Relaxed structures from a DFT study of W on S's site in free-standing monolayer 2H-MoS2

They can include metastable forms and reference structures, such as a clean host or a free molecule. Learned potentials proposed many of the starting structures, and made any amorphous part.

A slab (Mo36S71W, charge +1, net moment 1 μB), relaxed in HSE06:
108
Lattice="18.902 0 0 -9.451 16.3696 0 0 0 19" pbc="T T F"
S -0.003 1.818 7.773
S 3.214 1.76 7.863
S 15.682 1.759 7.863
S -1.595 4.631 7.853
S 1.591 4.63 7.852
S -0.002 7.322 7.949
S -7.896 15.456 7.949
S 7.89 15.455 7.949
S 6.312 1.814 7.983
S 9.449 1.815 8.003
S 12.586 1.814 7.984
S 7.879 4.546 8.007
S 11.019 4.546 8.007
S 4.736 4.551 7.971
S 14.162 4.551 7.972
S -3.176 7.273 7.988
S 3.172 7.272 7.988
S 6.307 7.275 8.01
S 9.449 7.275 8.018
S 12.591 7.276 8.011
S -4.739 10 8.012
S -1.586 10.007 7.995
S 1.581 10.007 7.995
S 4.735 10 8.012
S 7.878 9.999 8.018
S 11.02 10 8.018
S -6.316 12.726 8.002
S -3.153 12.718 8
S -0.002 12.724 8.001
S 3.148 12.718 8
S 6.311 12.725 8.002
S 9.449 12.723 7.999
S -4.709 15.429 7.969
S -1.572 15.45 7.996
S 1.567 15.45 7.996
S 4.704 15.428 7.97
Mo -1.579 2.752 9.287
Mo 1.573 2.751 9.287
Mo -0.002 5.461 9.437
Mo -0.004 0.104 9.462
Mo 4.701 2.722 9.496
Mo 7.869 2.723 9.549
Mo 11.029 2.723 9.549
Mo 14.197 2.721 9.497
Mo 3.14 5.425 9.504
Mo 6.294 5.448 9.549
Mo 12.603 5.448 9.549
Mo 15.758 5.426 9.505
Mo -1.581 8.174 9.526
Mo 1.577 8.174 9.526
Mo -0.002 10.902 9.546
Mo -4.732 13.635 9.54
Mo -1.579 13.633 9.548
Mo 1.575 13.633 9.548
Mo 4.727 13.634 9.54
Mo 7.891 13.66 9.535
Mo 11.006 13.661 9.535
Mo -6.317 16.352 9.475
Mo -3.158 16.363 9.53
Mo -0.002 16.363 9.548
Mo 3.154 16.363 9.53
Mo 6.312 16.352 9.475
Mo 9.449 5.452 9.561
Mo 4.727 8.175 9.556
Mo 7.875 8.181 9.567
Mo 11.023 8.181 9.568
Mo 14.171 8.176 9.556
Mo -3.157 10.905 9.553
Mo 3.152 10.905 9.553
Mo 6.306 10.914 9.561
Mo 9.449 10.916 9.564
Mo 12.591 10.915 9.562
S 3.019 1.807 10.975
S 15.879 1.806 10.976
S -1.473 4.441 11.038
S 1.468 4.441 11.039
S -0.002 7.241 11.041
S -7.919 15.546 11.042
S 7.913 15.544 11.042
S 6.261 1.816 11.071
S 9.449 1.812 11.096
S 12.637 1.815 11.072
S 4.701 4.518 11.065
S 7.866 4.536 11.102
S 11.031 4.537 11.102
S 14.197 4.518 11.066
S -3.141 7.236 11.074
S 3.136 7.236 11.073
S 6.294 7.262 11.108
S 9.449 7.268 11.116
S 12.604 7.262 11.108
S -4.73 9.999 11.105
S -1.577 9.983 11.09
S 1.573 9.983 11.09
S 4.725 9.998 11.105
S 7.875 10.006 11.114
S 11.022 10.006 11.115
S -3.159 12.729 11.096
S -0.002 12.722 11.095
S 3.154 12.728 11.096
S -6.319 12.754 11.093
S 6.314 12.754 11.093
S 9.448 12.755 11.097
S -4.753 15.468 11.061
S -1.587 15.458 11.09
S 1.582 15.458 11.09
S 4.749 15.467 11.06
W -0.003 2.405 11.227

A slab (Mo36S71W, charge +1, net moment 1 μB), relaxed in HSE06:
108
Lattice="18.902 0 0 -9.451 16.3696 0 0 0 19" pbc="T T F"
S -0.005 1.815 7.774
S 3.139 1.833 7.949
S 15.664 1.788 7.851
S 1.582 4.531 7.949
S -1.563 4.63 7.862
S -7.798 15.429 7.863
S 4.679 15.433 7.949
S 7.807 15.4 7.853
S 6.293 1.83 8.001
S 9.442 1.827 8.011
S 12.585 1.837 7.988
S 4.727 4.548 7.999
S 7.871 4.549 8.017
S 11.015 4.551 8.009
S 14.161 4.552 7.97
S -3.159 7.285 7.982
S 0.012 7.304 7.969
S 3.156 7.264 8.002
S 6.3 7.27 8.018
S 9.445 7.272 8.017
S 12.594 7.276 8.005
S -4.729 10.002 8.002
S -1.575 10.01 7.995
S 1.582 10.007 8
S 4.728 9.992 8.012
S 7.873 9.992 8.01
S 11.023 9.997 8.006
S -6.296 12.719 7.982
S -3.145 12.728 7.995
S 0.001 12.732 8
S 3.146 12.719 7.995
S 6.309 12.709 7.989
S 9.447 12.716 7.972
S -4.695 15.456 7.969
S -1.57 15.464 7.999
S 1.562 15.462 7.995
Mo 17.299 2.713 9.286
Mo 9.425 16.354 9.289
Mo 6.29 16.363 9.437
Mo 3.152 0.017 9.475
Mo 6.298 0.004 9.539
Mo 12.602 0.005 9.525
Mo 1.479 2.673 9.462
Mo 4.694 2.73 9.535
Mo 14.2 2.733 9.504
Mo -3.14 5.437 9.495
Mo 0.016 5.45 9.475
Mo 3.136 5.428 9.535
Mo 12.604 5.453 9.547
Mo -1.573 8.18 9.529
Mo 1.577 8.181 9.539
Mo 14.178 8.179 9.547
Mo -3.151 10.912 9.546
Mo 0.002 10.912 9.547
Mo 9.45 10.917 9.548
Mo 12.598 10.916 9.548
Mo -4.729 13.646 9.529
Mo -1.575 13.643 9.547
Mo 1.578 13.643 9.545
Mo 4.731 13.639 9.526
Mo -7.887 13.66 9.496
Mo 7.892 13.66 9.505
Mo 9.449 0.004 9.552
Mo 7.864 2.73 9.561
Mo 11.026 2.732 9.555
Mo 6.292 5.451 9.563
Mo 9.448 5.456 9.567
Mo 4.722 8.174 9.561
Mo 7.874 8.182 9.567
Mo 11.024 8.183 9.56
Mo 3.153 10.91 9.553
Mo 6.304 10.911 9.556
S 3.051 1.808 11.042
S 15.889 1.777 11.038
S -1.506 4.437 10.974
S 1.516 4.467 11.042
S 4.748 15.473 11.041
S -7.935 15.573 10.975
S 7.909 15.601 11.04
S 6.267 1.818 11.093
S 9.448 1.82 11.104
S 12.635 1.825 11.073
S 4.699 4.531 11.097
S 7.867 4.543 11.114
S 11.034 4.546 11.107
S 14.206 4.538 11.064
S -3.135 7.24 11.07
S 0 7.246 11.06
S 3.133 7.247 11.093
S 6.293 7.269 11.114
S 9.451 7.275 11.115
S 12.608 7.27 11.1
S -4.726 10.003 11.095
S -1.575 9.993 11.089
S 1.574 9.996 11.096
S 4.725 10 11.105
S 7.879 10.01 11.108
S 11.026 10.011 11.101
S -3.159 12.737 11.089
S 0.002 12.733 11.094
S 3.161 12.738 11.09
S -6.323 12.762 11.071
S 6.323 12.758 11.074
S 9.459 12.762 11.065
S -4.751 15.474 11.06
S -1.582 15.463 11.095
S 1.586 15.466 11.089
W -0.517 1.525 11.226

A slab (Mo36S71W, net moment 2 μB), relaxed in HSE06:
108
Lattice="18.902 0 0 -9.451 16.3696 0 0 0 19" pbc="T T F"
S -0.017 1.811 7.763
S 3.225 1.769 7.819
S 1.566 4.63 7.824
S 6.314 1.823 7.946
S 15.726 1.804 7.889
S 4.722 4.548 7.941
S 14.156 4.547 7.939
S -1.6 4.585 7.86
S -3.167 7.288 7.934
S -0.007 7.323 7.911
S -1.576 10.017 7.946
S -6.3 12.711 7.934
S -3.137 12.721 7.944
S 9.439 12.719 7.944
S -7.852 15.419 7.858
S -4.683 15.427 7.905
S 7.85 15.449 7.892
S 4.712 15.452 7.95
S 9.453 1.821 7.972
S 12.597 1.82 7.961
S 7.87 4.547 7.973
S 11.014 4.545 7.971
S 3.159 7.278 7.955
S 6.295 7.273 7.977
S 9.439 7.271 7.978
S 12.587 7.274 7.962
S -4.731 10.001 7.953
S 1.583 10.014 7.959
S 4.728 10.002 7.979
S 7.866 9.997 7.976
S 11.015 9.996 7.964
S 0.01 12.734 7.961
S 3.154 12.73 7.971
S 6.302 12.729 7.968
S -1.558 15.458 7.953
S 1.577 15.46 7.967
Mo 1.577 2.723 9.252
Mo 0.029 0.031 9.364
Mo -1.541 2.737 9.366
Mo -0.027 5.47 9.412
Mo -6.295 16.34 9.405
Mo 9.453 -0.001 9.514
Mo 12.607 0.002 9.509
Mo 15.761 0.01 9.461
Mo 4.702 2.714 9.463
Mo 7.868 2.725 9.515
Mo 11.029 2.728 9.519
Mo 14.195 2.73 9.482
Mo 3.122 5.434 9.471
Mo 6.284 5.447 9.514
Mo 9.442 5.453 9.524
Mo 12.597 5.454 9.507
Mo 15.747 5.454 9.462
Mo -1.582 8.191 9.48
Mo 1.57 8.183 9.49
Mo 4.717 8.177 9.522
Mo 7.868 8.181 9.527
Mo 11.019 8.183 9.517
Mo 14.171 8.183 9.5
Mo -3.152 10.911 9.498
Mo 0 10.913 9.505
Mo 3.151 10.913 9.52
Mo 6.302 10.917 9.526
Mo 9.446 10.914 9.511
Mo 12.597 10.911 9.5
Mo -4.722 13.631 9.476
Mo -1.573 13.639 9.502
Mo 1.579 13.642 9.516
Mo 4.731 13.646 9.512
Mo 11.024 13.642 9.463
Mo 7.888 13.663 9.489
Mo -3.15 16.364 9.482
S 3.013 1.777 10.941
S 6.262 1.81 11.034
S 15.855 1.83 10.991
S 1.458 4.429 10.951
S -1.542 4.496 10.969
S 4.683 4.519 11.029
S 14.196 4.543 11.032
S 3.122 7.239 11.042
S -3.145 7.259 11.029
S -0.014 7.253 11.007
S -4.727 10.003 11.048
S -1.58 9.996 11.043
S -6.309 12.747 11.028
S -3.157 12.732 11.041
S 9.459 12.756 11.037
S -7.895 15.521 10.968
S -4.746 15.46 11.001
S -1.586 15.459 11.048
S 4.752 15.478 11.04
S 7.937 15.561 10.995
S 9.448 1.816 11.064
S 12.631 1.825 11.051
S 7.859 4.539 11.066
S 11.029 4.546 11.065
S 6.286 7.263 11.07
S 9.447 7.273 11.072
S 12.605 7.273 11.056
S 1.568 9.992 11.053
S 4.722 10.001 11.07
S 7.877 10.008 11.07
S 11.026 10.01 11.058
S -0.003 12.73 11.055
S 3.156 12.736 11.064
S 6.321 12.759 11.056
S 1.581 15.464 11.061
W 0.265 1.955 11.237

A slab (Mo36S71W, net moment 2 μB), relaxed in HSE06:
108
Lattice="18.902 0 0 -9.451 16.3696 0 0 0 19" pbc="T T F"
S -0.004 1.834 7.763
S -7.806 15.424 7.825
S 7.788 15.416 7.817
S 3.191 1.818 7.858
S 6.315 1.823 7.933
S 12.578 1.825 7.935
S 15.7 1.815 7.859
S -1.578 4.57 7.894
S 1.569 4.575 7.887
S 4.731 4.562 7.937
S 14.166 4.56 7.946
S -0.008 7.288 7.95
S 6.29 12.713 7.944
S 9.449 12.731 7.941
S -4.688 15.439 7.912
S 4.669 15.436 7.904
S -1.569 15.45 7.947
S 1.552 15.45 7.944
S 9.447 1.822 7.953
S 7.877 4.557 7.961
S 11.02 4.557 7.964
S -3.16 7.271 7.97
S 3.148 7.276 7.959
S 6.3 7.284 7.97
S 9.449 7.284 7.977
S 12.596 7.283 7.978
S -4.735 9.998 7.981
S -1.586 9.998 7.971
S 1.567 9.998 7.966
S 4.72 9.997 7.97
S 7.874 10.005 7.972
S 11.022 10.006 7.978
S -6.31 12.721 7.958
S -3.152 12.716 7.96
S -0.01 12.719 7.96
S 3.132 12.714 7.951
Mo 9.438 16.367 9.251
Mo 3.169 0.015 9.413
Mo 15.717 0.005 9.405
Mo 1.562 2.692 9.363
Mo 17.336 2.682 9.366
Mo 6.303 0 9.48
Mo 9.444 -0.001 9.498
Mo 4.721 2.731 9.46
Mo 7.872 2.73 9.499
Mo 11.021 2.729 9.501
Mo 14.173 2.726 9.465
Mo -0.002 5.44 9.461
Mo 3.138 5.436 9.48
Mo 15.759 5.43 9.491
Mo 6.295 5.458 9.505
Mo 9.447 5.46 9.517
Mo 12.6 5.456 9.513
Mo -1.58 8.174 9.513
Mo 1.569 8.175 9.507
Mo 4.718 8.179 9.517
Mo 7.872 8.19 9.523
Mo 11.021 8.19 9.528
Mo 14.174 8.178 9.527
Mo -3.157 10.909 9.521
Mo -0.007 10.906 9.516
Mo 3.142 10.908 9.512
Mo 6.295 10.917 9.513
Mo 9.446 10.928 9.515
Mo 12.593 10.921 9.524
Mo -4.731 13.644 9.492
Mo -1.581 13.638 9.505
Mo 1.565 13.637 9.501
Mo 4.713 13.639 9.481
Mo -7.888 13.675 9.473
Mo 7.868 13.663 9.461
Mo 3.133 16.367 9.476
S 7.9 15.592 10.937
S 3.085 1.815 10.968
S 6.278 1.819 11.028
S 9.445 1.817 11.047
S 12.613 1.814 11.029
S 15.809 1.798 10.969
S -1.523 4.44 10.996
S 1.528 4.449 10.989
S 4.707 4.53 11.031
S 14.188 4.524 11.038
S -0.003 7.24 11.04
S 3.135 7.243 11.049
S 3.149 12.737 11.047
S -6.325 12.772 11.043
S 6.305 12.765 11.033
S 9.44 12.779 11.029
S -4.745 15.482 11.008
S -1.585 15.465 11.043
S 1.572 15.462 11.041
S 4.729 15.473 11
S -7.928 15.624 10.955
S 7.866 4.542 11.055
S 11.025 4.54 11.059
S -3.142 7.24 11.058
S 6.292 7.27 11.064
S 9.445 7.276 11.072
S 12.599 7.268 11.072
S -4.732 10.005 11.072
S -1.58 9.993 11.065
S 1.569 9.993 11.06
S 4.719 10.004 11.062
S 7.871 10.019 11.065
S 11.016 10.019 11.071
S -3.163 12.741 11.055
S -0.006 12.732 11.055
W -0.009 1.515 11.237

A slab (Mo36S71W, charge -1, net moment 3 μB), relaxed in HSE06:
108
Lattice="18.902 0 0 -9.451 16.3696 0 0 0 19" pbc="T T F"
S -0.002 1.82 7.758
S 3.193 1.8 7.796
S 15.705 1.8 7.797
S -1.582 4.597 7.797
S 1.577 4.598 7.797
S -7.838 15.433 7.796
S 7.833 15.433 7.797
S 6.312 1.82 7.876
S 9.449 1.82 7.894
S 12.586 1.819 7.876
S 7.876 4.549 7.895
S 11.021 4.549 7.895
S 4.73 4.553 7.87
S 14.167 4.553 7.869
S -3.158 7.288 7.877
S -0.002 7.31 7.857
S 3.154 7.288 7.878
S 6.299 7.279 7.896
S 9.448 7.277 7.902
S 12.597 7.279 7.895
S -4.728 10.005 7.894
S -1.578 10.014 7.887
S 1.574 10.014 7.888
S 4.723 10.005 7.896
S 7.872 10.003 7.896
S 11.025 10.003 7.895
S -6.296 12.722 7.876
S -3.145 12.727 7.886
S -0.002 12.733 7.891
S 3.14 12.727 7.887
S 6.291 12.722 7.878
S 9.448 12.725 7.87
S -4.698 15.444 7.855
S 4.694 15.444 7.857
S -1.568 15.457 7.886
S 1.564 15.457 7.887
Mo 1.581 2.734 9.286
Mo 17.317 2.734 9.286
Mo 9.449 16.361 9.285
Mo 6.301 -0.001 9.422
Mo 9.449 0 9.439
Mo 12.596 -0.001 9.423
Mo 4.716 2.724 9.4
Mo 7.871 2.727 9.438
Mo 11.026 2.727 9.438
Mo 14.181 2.724 9.4
Mo -3.145 5.454 9.4
Mo -0.003 5.466 9.368
Mo 3.139 5.454 9.401
Mo 6.294 5.456 9.435
Mo 9.448 5.457 9.446
Mo 12.603 5.456 9.434
Mo -4.725 8.185 9.439
Mo -1.577 8.19 9.423
Mo 1.572 8.19 9.424
Mo 4.72 8.185 9.44
Mo 7.872 8.187 9.447
Mo 11.025 8.187 9.446
Mo -6.302 10.917 9.439
Mo -3.151 10.915 9.439
Mo -0.002 10.916 9.439
Mo 3.146 10.915 9.441
Mo 6.297 10.918 9.44
Mo 9.449 10.919 9.435
Mo -4.724 13.641 9.422
Mo -1.576 13.642 9.438
Mo 1.572 13.642 9.438
Mo 4.72 13.641 9.423
Mo -7.877 13.652 9.4
Mo 7.873 13.652 9.401
Mo -6.296 16.367 9.367
Mo 6.291 16.367 9.368
S 3.057 1.814 10.906
S 15.841 1.815 10.906
S -1.527 4.471 10.907
S 1.522 4.47 10.907
S -7.919 15.544 10.906
S 7.915 15.545 10.906
S 6.274 1.818 10.969
S 9.449 1.818 10.986
S 12.624 1.819 10.969
S 4.699 4.534 10.959
S 7.866 4.544 10.987
S 11.032 4.545 10.987
S 14.198 4.535 10.958
S -3.139 7.256 10.969
S -0.003 7.255 10.952
S 3.134 7.255 10.97
S 6.291 7.271 10.988
S 9.449 7.277 10.994
S 12.606 7.272 10.987
S -4.726 10.006 10.987
S -1.576 9.999 10.983
S 1.571 9.999 10.983
S 4.722 10.006 10.988
S 7.875 10.014 10.988
S 11.023 10.014 10.988
S -3.157 12.738 10.982
S -0.003 12.733 10.987
S 3.153 12.738 10.983
S -6.314 12.756 10.969
S 6.31 12.756 10.97
S 9.449 12.761 10.959
S -4.746 15.472 10.95
S -1.584 15.463 10.982
S 1.579 15.464 10.982
S 4.741 15.472 10.951
W -0.002 1.82 11.242

A slab (Mo36S71W, charge +2), relaxed in rev-vdW-DF2:
108
Lattice="19.0201 0 0 -9.5101 16.4719 0 0 0 19" pbc="T T F"
S -0.005 1.827 7.796
S 15.755 1.789 7.888
S -1.569 4.685 7.877
S -7.823 15.516 7.878
S 7.843 15.495 7.89
S 3.148 1.849 8.009
S 12.658 1.846 8.033
S 1.591 4.548 8.009
S 11.074 4.576 8.046
S 14.239 4.581 7.994
S -3.18 7.342 8.006
S 12.666 7.323 8.03
S 0.019 7.359 8.006
S 7.915 10.048 8.047
S -4.755 10.066 8.027
S -1.576 10.08 8.028
S 1.601 10.074 8.047
S 11.089 10.054 8.031
S -6.327 12.792 8.006
S -3.154 12.812 8.028
S 0.013 12.819 8.047
S 6.344 12.785 8.035
S 9.501 12.787 7.996
S 4.724 15.538 8.019
S -4.713 15.554 8.007
S -1.571 15.567 8.046
S 6.328 1.845 8.052
S 9.498 1.84 8.059
S 4.75 4.573 8.053
S 7.911 4.576 8.063
S 3.178 7.304 8.053
S 6.333 7.309 8.064
S 9.495 7.313 8.052
S 4.758 10.051 8.061
S 3.176 12.806 8.052
S 1.583 15.564 8.051
Mo 17.389 2.771 9.315
Mo 9.509 16.421 9.318
Mo 3.176 0.008 9.533
Mo 15.858 0.005 9.524
Mo 0.01 5.492 9.532
Mo 15.855 5.477 9.535
Mo 11.086 13.738 9.536
Mo 6.341 0.005 9.606
Mo 9.514 0.009 9.624
Mo 12.691 0.013 9.605
Mo 1.459 2.673 9.553
Mo 4.718 2.743 9.611
Mo 7.911 2.749 9.631
Mo 11.092 2.753 9.621
Mo 14.287 2.757 9.559
Mo 3.149 5.46 9.611
Mo 6.327 5.483 9.635
Mo 9.502 5.49 9.627
Mo 12.677 5.491 9.596
Mo -1.584 8.236 9.58
Mo 1.59 8.234 9.607
Mo 4.751 8.222 9.633
Mo 7.92 8.229 9.628
Mo 11.089 8.232 9.609
Mo 14.262 8.233 9.592
Mo -3.169 10.982 9.597
Mo 0.007 10.983 9.61
Mo 3.18 10.981 9.626
Mo 6.346 10.975 9.623
Mo 9.509 10.979 9.598
Mo 12.676 10.98 9.593
Mo -4.754 13.728 9.58
Mo -1.58 13.732 9.61
Mo 1.597 13.733 9.62
Mo 4.772 13.73 9.607
Mo 7.946 13.741 9.561
S -1.531 4.486 11.042
S -7.975 15.647 11.043
S 3.068 1.8 11.136
S 15.966 1.817 11.14
S 1.507 4.503 11.136
S 14.29 4.58 11.133
S -3.161 7.289 11.135
S -0.008 7.299 11.139
S -6.362 12.835 11.136
S 9.527 12.831 11.135
S -4.778 15.561 11.139
S 4.789 15.577 11.147
S 7.972 15.666 11.142
W -0.588 1.495 11.178
S 6.306 1.827 11.185
S 9.508 1.836 11.195
S 12.716 1.851 11.162
S 4.724 4.558 11.193
S 7.917 4.574 11.203
S 11.103 4.583 11.186
S 3.15 7.293 11.186
S 6.335 7.314 11.204
S 9.512 7.322 11.193
S 12.685 7.319 11.169
S -4.757 10.065 11.162
S -1.588 10.057 11.164
S 1.585 10.061 11.184
S 4.759 10.061 11.197
S 7.936 10.069 11.188
S 11.097 10.07 11.17
S -3.179 12.814 11.164
S 0.004 12.814 11.181
S 3.188 12.82 11.186
S 6.376 12.833 11.164
S -1.589 15.56 11.183
S 1.602 15.569 11.185

A slab (Mo36S71W, charge +1, net moment 1 μB), relaxed in rev-vdW-DF2:
108
Lattice="19.0201 0 0 -9.5101 16.4719 0 0 0 19" pbc="T T F"
S -0.002 1.829 7.766
S 15.763 1.798 7.847
S 7.853 15.498 7.847
S 3.163 1.846 7.946
S 1.595 4.561 7.946
S -1.571 4.662 7.859
S -7.843 15.526 7.859
S 4.705 15.528 7.945
S 6.336 1.841 8
S 9.502 1.839 8.011
S 12.663 1.847 7.985
S 4.759 4.578 7.996
S 7.922 4.578 8.016
S 11.085 4.579 8.008
S 14.251 4.58 7.967
S -3.177 7.332 7.981
S 3.177 7.312 8
S 6.341 7.316 8.015
S 9.505 7.318 8.015
S 12.674 7.322 8.003
S 0.013 7.351 7.968
S -4.757 10.065 8.001
S -1.584 10.074 7.994
S 1.592 10.07 7.999
S 4.758 10.055 8.01
S 7.924 10.056 8.007
S 11.093 10.06 8.003
S -6.334 12.8 7.98
S -3.163 12.809 7.994
S 0.002 12.812 8
S 3.165 12.798 7.994
S 6.346 12.788 7.984
S 9.507 12.797 7.966
S -4.722 15.553 7.968
S -1.578 15.561 8
S 1.571 15.559 7.994
Mo 17.41 2.732 9.302
Mo 9.486 16.457 9.302
Mo 3.173 0.019 9.493
Mo 12.681 0.006 9.544
Mo 1.492 2.691 9.481
Mo 14.291 2.747 9.519
Mo -3.156 5.47 9.511
Mo 0.018 5.484 9.493
Mo -1.582 8.231 9.548
Mo -7.936 13.749 9.511
Mo -4.757 13.732 9.548
Mo 4.761 13.725 9.543
Mo 7.939 13.748 9.519
Mo 6.328 16.465 9.452
Mo 6.339 0.005 9.559
Mo 9.51 0.005 9.573
Mo 4.726 2.747 9.553
Mo 7.915 2.748 9.58
Mo 11.096 2.75 9.575
Mo 3.157 5.465 9.553
Mo 6.333 5.487 9.582
Mo 9.508 5.491 9.585
Mo 12.684 5.487 9.565
Mo -4.753 8.231 9.566
Mo 1.589 8.233 9.559
Mo 4.753 8.226 9.58
Mo 7.924 8.234 9.585
Mo 11.093 8.235 9.578
Mo -6.344 10.985 9.566
Mo -3.17 10.981 9.566
Mo 0.003 10.98 9.567
Mo 3.174 10.978 9.572
Mo 6.344 10.98 9.574
Mo 9.509 10.987 9.565
Mo -1.584 13.73 9.567
Mo 1.589 13.729 9.566
S -1.515 4.467 11.013
S -7.984 15.672 11.012
S 3.071 1.822 11.081
S 6.308 1.831 11.133
S 9.509 1.832 11.144
S 12.717 1.837 11.111
S 15.986 1.788 11.074
S 1.529 4.494 11.081
S 4.73 4.561 11.135
S 11.105 4.576 11.145
S 14.297 4.564 11.101
S -3.154 7.284 11.108
S 0.001 7.291 11.099
S 3.155 7.293 11.132
S 12.688 7.316 11.138
S -4.755 10.066 11.134
S -1.584 10.056 11.129
S 1.585 10.059 11.136
S 4.756 10.064 11.144
S 7.93 10.075 11.145
S 11.094 10.075 11.138
S -6.364 12.844 11.108
S -3.179 12.817 11.129
S 0.003 12.813 11.134
S 3.183 12.818 11.129
S 6.365 12.839 11.111
S 9.516 12.845 11.1
S -4.781 15.573 11.099
S -1.591 15.561 11.136
S 1.598 15.564 11.13
S 4.779 15.57 11.08
S 7.956 15.695 11.073
W -0.509 1.536 11.234
S 7.918 4.574 11.153
S 6.335 7.316 11.153
S 9.511 7.322 11.153

A slab (Mo36S71W, net moment 2 μB), relaxed in rev-vdW-DF2:
108
Lattice="19.0201 0 0 -9.5101 16.4719 0 0 0 19" pbc="T T F"
S 0.013 1.823 7.756
S 15.77 1.774 7.817
S -1.577 4.673 7.817
S 3.187 1.818 7.902
S 1.609 4.612 7.869
S 14.265 4.575 7.944
S 3.186 7.334 7.943
S 0.006 7.378 7.912
S 6.336 12.792 7.943
S 9.519 12.798 7.95
S -7.905 15.548 7.901
S 4.708 15.523 7.913
S 7.905 15.518 7.868
S 6.34 1.834 7.976
S 9.506 1.834 7.986
S 12.664 1.835 7.958
S 4.771 4.574 7.951
S 7.934 4.573 7.985
S 11.098 4.574 7.984
S -3.182 7.332 7.956
S 6.351 7.318 7.973
S 9.519 7.315 7.987
S 12.683 7.318 7.983
S -4.761 10.068 7.984
S -1.595 10.083 7.964
S 1.585 10.084 7.954
S 4.759 10.064 7.963
S 7.933 10.057 7.973
S 11.102 10.06 7.983
S -6.343 12.81 7.974
S -3.175 12.814 7.979
S -0.011 12.818 7.97
S 3.154 12.803 7.955
S -4.743 15.551 7.959
S -1.589 15.561 7.98
S 1.566 15.557 7.966
Mo 17.428 2.75 9.258
Mo 18.989 0.044 9.396
Mo 1.531 2.749 9.397
Mo 0.025 5.513 9.433
Mo 6.334 16.439 9.433
Mo 3.157 0.007 9.491
Mo 6.331 0.004 9.541
Mo 9.506 0.001 9.548
Mo 4.727 2.747 9.516
Mo 11.103 2.742 9.549
Mo 14.294 2.728 9.489
Mo -3.141 5.475 9.488
Mo 3.169 5.489 9.492
Mo 6.34 5.488 9.54
Mo 12.696 5.481 9.541
Mo -4.749 8.231 9.547
Mo -1.582 8.239 9.513
Mo 1.59 8.245 9.507
Mo 4.757 8.235 9.53
Mo 7.929 8.233 9.548
Mo -3.173 10.984 9.546
Mo -0.002 10.985 9.533
Mo 3.17 10.981 9.528
Mo 6.342 10.98 9.53
Mo 9.512 10.983 9.539
Mo -7.94 13.75 9.514
Mo -4.763 13.733 9.54
Mo -1.591 13.73 9.546
Mo 1.581 13.726 9.533
Mo 4.75 13.718 9.507
Mo 7.926 13.728 9.491
Mo 3.169 16.468 9.514
Mo 7.918 2.746 9.554
Mo 9.516 5.487 9.556
Mo 11.101 8.232 9.555
Mo -6.344 10.987 9.552
S 3.052 1.837 11.042
S 16.015 1.784 10.989
S -1.464 4.457 10.988
S 1.538 4.522 11.019
S 7.949 15.624 11.019
S -7.99 15.655 11.041
S 6.303 1.837 11.105
S 9.512 1.829 11.118
S 12.725 1.823 11.086
S 14.314 4.548 11.071
S 4.728 4.572 11.086
S 7.919 4.576 11.119
S 11.114 4.57 11.118
S -3.142 7.286 11.084
S 0.01 7.302 11.052
S 3.159 7.305 11.078
S 6.334 7.319 11.108
S 9.513 7.32 11.122
S 12.695 7.308 11.117
S -4.753 10.065 11.116
S -1.581 10.056 11.099
S 1.586 10.06 11.092
S 4.755 10.067 11.098
S 7.924 10.073 11.107
S 11.092 10.072 11.118
S -6.364 12.84 11.103
S -3.179 12.817 11.113
S 0 12.811 11.106
S 3.176 12.813 11.092
S 6.348 12.829 11.078
S 9.5 12.837 11.084
S -4.786 15.574 11.092
S -1.594 15.561 11.114
S 1.596 15.558 11.101
S 4.776 15.558 11.052
W -0.302 2.002 11.244
